Relaxed structures: P4/nmm Bi2OS2(001) on P-62m SrP(10-10)

6 cells of Bi2OS2(001) on 2 of SrP(10-10), with [100] along [1-210]; the film is strained by +1.9% and +1.7% in the plane and −1.1% along its normal. The learned potential PET-MAD placed the film on the substrate, for up to three pairs of terminations. DFT then relaxed up to 6 Å on each side of the interface, with the rest of the substrate held and the rest of the film rigid, and the same atoms of each slab alone.

The interface (48 Bi, 24 O, 48 P, 48 S and 48 Sr atoms), relaxed in r2SCAN+rVV10:
216
Lattice="0 8.0547 0 -12.0537 0 0 0 0 67.2" pbc="T T F"
Sr -9.039 5.834 7.164
Sr -3.013 5.834 7.164
P -10.937 8.027 7.356
P -7.145 8.034 7.355
P -4.91 8.027 7.356
P -1.118 8.034 7.355
Sr -6.026 2.644 7.452
Sr 0.001 2.644 7.452
P -10.174 4.026 9.48
P -7.906 4.023 9.479
P -4.148 4.026 9.48
P -1.88 4.023 9.479
Sr -9.04 1.116 9.556
Sr -3.014 1.116 9.556
Sr -6.029 6.464 9.634
Sr -0.002 6.464 9.634
Sr -6.027 2.801 11.698
Sr 0 2.801 11.698
P -10.9 0 11.899
P -7.181 0 11.899
P -4.873 0 11.899
P -1.154 0 11.899
Sr -9.04 5.479 12.089
Sr -3.013 5.479 12.089
Sr -9.04 1.452 14.034
Sr -3.013 1.452 14.034
P -10.9 4.027 14.224
P -7.181 4.027 14.224
P -4.873 4.027 14.224
P -1.154 4.027 14.224
Sr -6.027 6.828 14.425
Sr 0 6.828 14.425
P -10.162 0 16.549
P -7.919 0 16.549
P -4.135 0 16.549
P -1.892 0 16.549
Sr -6.027 2.453 16.549
Sr 0 2.453 16.549
Sr -9.04 5.151 16.549
Sr -3.013 5.151 16.549
Sr -6.027 6.828 18.674
Sr 0 6.828 18.674
P -10.9 4.027 18.874
P -7.181 4.027 18.874
P -4.873 4.027 18.874
P -1.154 4.027 18.874
Sr -9.04 1.452 19.064
Sr -3.013 1.452 19.064
Sr -9.04 5.479 21.01
Sr -3.013 5.479 21.01
P -10.9 0 21.199
P -7.181 0 21.199
P -4.873 0 21.199
P -1.154 0 21.199
Sr -6.027 2.801 21.4
Sr 0 2.801 21.4
Sr -9.04 1.123 23.525
Sr -3.013 1.123 23.525
P -10.162 4.027 23.525
P -7.919 4.027 23.525
P -4.135 4.027 23.525
P -1.892 4.027 23.525
Sr -6.027 6.481 23.525
Sr 0 6.481 23.525
Sr -6.027 2.801 25.649
Sr 0 2.801 25.649
P -10.9 0 25.85
P -7.181 0 25.85
P -4.873 0 25.85
P -1.154 0 25.85
Sr -9.04 5.479 26.04
Sr -3.013 5.479 26.04
Sr -9.04 1.452 27.985
Sr -3.013 1.452 27.985
P -10.9 4.027 28.175
P -7.181 4.027 28.175
P -4.873 4.027 28.175
P -1.154 4.027 28.175
Sr -6.02 6.819 28.413
Sr -0.005 6.817 28.412
Sr -12.036 2.402 30.415
Sr -6.044 2.412 30.427
Sr -9.035 5.201 30.445
P -10.163 0.017 30.57
P -7.912 0.019 30.572
Sr -3.013 5.16 30.584
P -4.141 8.043 30.593
P -1.886 8.039 30.591
P -10.843 4.081 32.546
P -7.23 4.089 32.578
P -0.999 3.966 32.746
Sr -11.995 6.732 32.728
Sr -6.082 6.748 32.741
P -5.014 3.982 32.75
Sr -9.04 1.749 32.927
Sr -3.006 1.742 32.904
S -7.03 1.955 35.43
S -2.952 6.18 35.378
S -10.933 1.973 35.462
Bi -8.926 4.184 35.616
S -11.044 6.211 35.567
S -6.91 6.209 35.611
Bi -4.906 4.178 35.74
Bi -0.911 4.155 35.729
S -2.954 2.105 35.816
Bi -4.958 0.138 36.032
Bi -0.869 0.137 36.031
Bi -8.948 0.087 36.064
S -8.946 4.132 38.189
S -4.938 4.157 38.382
S -0.916 4.153 38.368
S -8.955 0.118 38.495
S -4.957 0.108 38.469
S -0.897 0.107 38.47
Bi -10.966 2.128 39.726
Bi -6.948 2.128 39.726
Bi -2.93 2.128 39.726
Bi -10.966 6.156 39.726
Bi -6.948 6.156 39.726
Bi -2.93 6.156 39.726
O -10.964 0.114 40.954
O -6.946 0.114 40.954
O -2.928 0.114 40.954
O -8.956 2.127 40.958
O -4.938 2.127 40.958
O -0.92 2.127 40.958
O -10.964 4.141 40.954
O -6.946 4.141 40.954
O -2.928 4.141 40.954
O -8.956 6.155 40.958
O -4.938 6.155 40.958
O -0.92 6.155 40.958
Bi -8.957 0.114 42.187
Bi -4.939 0.114 42.187
Bi -0.921 0.114 42.187
Bi -8.957 4.141 42.187
Bi -4.939 4.141 42.187
Bi -0.921 4.141 42.187
S -10.962 2.127 43.515
S -6.944 2.127 43.515
S -2.926 2.127 43.515
S -10.962 6.154 43.515
S -6.944 6.154 43.515
S -2.926 6.154 43.515
Bi -10.96 2.125 46.014
Bi -6.942 2.125 46.014
Bi -2.924 2.125 46.014
Bi -10.96 6.153 46.014
Bi -6.942 6.153 46.014
Bi -2.924 6.153 46.014
S -8.959 0.118 46.329
S -4.941 0.118 46.329
S -0.923 0.118 46.329
S -8.959 4.145 46.329
S -4.941 4.145 46.329
S -0.923 4.145 46.329
S -10.969 2.128 49.344
S -6.951 2.128 49.344
S -2.933 2.128 49.344
S -10.969 6.155 49.344
S -6.951 6.155 49.344
S -2.933 6.155 49.344
Bi -8.955 0.11 49.658
Bi -4.937 0.11 49.658
Bi -0.919 0.11 49.658
Bi -8.955 4.137 49.658
Bi -4.937 4.137 49.658
Bi -0.919 4.137 49.658
S -8.955 0.112 52.157
S -4.938 0.112 52.157
S -0.92 0.112 52.157
S -8.955 4.14 52.157
S -4.938 4.14 52.157
S -0.92 4.14 52.157
Bi -10.966 2.128 53.485
Bi -6.948 2.128 53.485
Bi -2.93 2.128 53.485
Bi -10.966 6.156 53.485
Bi -6.948 6.156 53.485
Bi -2.93 6.156 53.485
O -10.964 0.114 54.713
O -6.946 0.114 54.713
O -2.928 0.114 54.713
O -8.956 2.127 54.718
O -4.938 2.127 54.718
O -0.92 2.127 54.718
O -10.964 4.141 54.713
O -6.946 4.141 54.713
O -2.928 4.141 54.713
O -8.956 6.155 54.718
O -4.938 6.155 54.718
O -0.92 6.155 54.718
Bi -8.957 0.114 55.946
Bi -4.939 0.114 55.946
Bi -0.921 0.114 55.946
Bi -8.957 4.141 55.946
Bi -4.939 4.141 55.946
Bi -0.921 4.141 55.946
S -10.963 2.127 57.249
S -6.946 2.127 57.249
S -2.928 2.127 57.249
S -10.963 6.154 57.249
S -6.946 6.154 57.249
S -2.928 6.154 57.249
Bi -10.994 2.071 59.731
Bi -6.976 2.071 59.731
Bi -2.958 2.071 59.731
Bi -10.994 6.098 59.731
Bi -6.976 6.098 59.731
Bi -2.958 6.098 59.731
S -8.906 0.23 60.009
S -4.888 0.23 60.009
S -0.871 0.23 60.009
S -8.906 4.257 60.009
S -4.888 4.257 60.009
S -0.871 4.257 60.009

The strained slab of P4/nmm Bi2OS2(001) alone (48 Bi, 24 O and 48 S atoms), relaxed in r2SCAN+rVV10:
120
Lattice="0 8.0547 0 -12.0537 0 0 0 0 38.4" pbc="T T F"
S -10.845 2.129 7.027
S -6.828 2.126 7.032
S -2.808 2.124 7.031
S -10.843 6.154 7.031
S -6.827 6.155 7.029
S -2.806 6.153 7.028
Bi -9.027 0.077 7.307
Bi -5.008 0.075 7.306
Bi -0.986 0.075 7.305
Bi -9.025 4.103 7.304
Bi -5.008 4.102 7.304
Bi -0.989 4.101 7.306
S -8.954 0.088 9.785
S -4.937 0.089 9.785
S -0.917 0.084 9.785
S -8.954 4.116 9.784
S -4.938 4.112 9.785
S -0.918 4.111 9.786
Bi -10.964 2.1 11.09
Bi -6.946 2.1 11.09
Bi -2.929 2.1 11.09
Bi -10.964 6.128 11.09
Bi -6.946 6.128 11.09
Bi -2.929 6.128 11.09
O -10.962 0.085 12.318
O -6.944 0.085 12.318
O -2.926 0.085 12.318
O -8.954 2.099 12.323
O -4.936 2.099 12.323
O -0.918 2.099 12.323
O -10.962 4.113 12.318
O -6.944 4.113 12.318
O -2.926 4.113 12.318
O -8.954 6.127 12.323
O -4.936 6.127 12.323
O -0.918 6.127 12.323
Bi -8.955 0.086 13.551
Bi -4.937 0.086 13.551
Bi -0.919 0.086 13.551
Bi -8.955 4.113 13.551
Bi -4.937 4.113 13.551
Bi -0.919 4.113 13.551
S -10.96 2.099 14.879
S -6.942 2.099 14.879
S -2.924 2.099 14.879
S -10.96 6.126 14.879
S -6.942 6.126 14.879
S -2.924 6.126 14.879
Bi -10.958 2.097 17.379
Bi -6.94 2.097 17.379
Bi -2.922 2.097 17.379
Bi -10.958 6.125 17.379
Bi -6.94 6.125 17.379
Bi -2.922 6.125 17.379
S -8.957 0.09 17.694
S -4.939 0.09 17.694
S -0.921 0.09 17.694
S -8.957 4.117 17.694
S -4.939 4.117 17.694
S -0.921 4.117 17.694
S -10.967 2.1 20.708
S -6.949 2.1 20.708
S -2.931 2.1 20.708
S -10.967 6.127 20.708
S -6.949 6.127 20.708
S -2.931 6.127 20.708
Bi -8.953 0.082 21.022
Bi -4.935 0.082 21.022
Bi -0.917 0.082 21.022
Bi -8.953 4.109 21.022
Bi -4.935 4.109 21.022
Bi -0.917 4.109 21.022
S -8.954 0.084 23.521
S -4.936 0.084 23.521
S -0.918 0.084 23.521
S -8.954 4.112 23.521
S -4.936 4.112 23.521
S -0.918 4.112 23.521
Bi -10.964 2.1 24.85
Bi -6.946 2.1 24.85
Bi -2.929 2.1 24.85
Bi -10.964 6.128 24.85
Bi -6.946 6.128 24.85
Bi -2.929 6.128 24.85
O -10.962 0.085 26.078
O -6.944 0.085 26.078
O -2.926 0.085 26.078
O -8.954 2.099 26.082
O -4.936 2.099 26.082
O -0.918 2.099 26.082
O -10.962 4.113 26.078
O -6.944 4.113 26.078
O -2.926 4.113 26.078
O -8.954 6.127 26.082
O -4.936 6.127 26.082
O -0.918 6.127 26.082
Bi -8.955 0.086 27.311
Bi -4.937 0.086 27.311
Bi -0.919 0.086 27.311
Bi -8.955 4.113 27.311
Bi -4.937 4.113 27.311
Bi -0.919 4.113 27.311
S -10.962 2.099 28.614
S -6.944 2.099 28.614
S -2.926 2.099 28.614
S -10.962 6.126 28.614
S -6.944 6.126 28.614
S -2.926 6.126 28.614
Bi -10.992 2.043 31.096
Bi -6.974 2.043 31.096
Bi -2.957 2.043 31.096
Bi -10.992 6.07 31.096
Bi -6.974 6.07 31.096
Bi -2.957 6.07 31.096
S -8.905 0.202 31.373
S -4.887 0.202 31.373
S -0.869 0.202 31.373
S -8.905 4.229 31.373
S -4.887 4.229 31.373
S -0.869 4.229 31.373
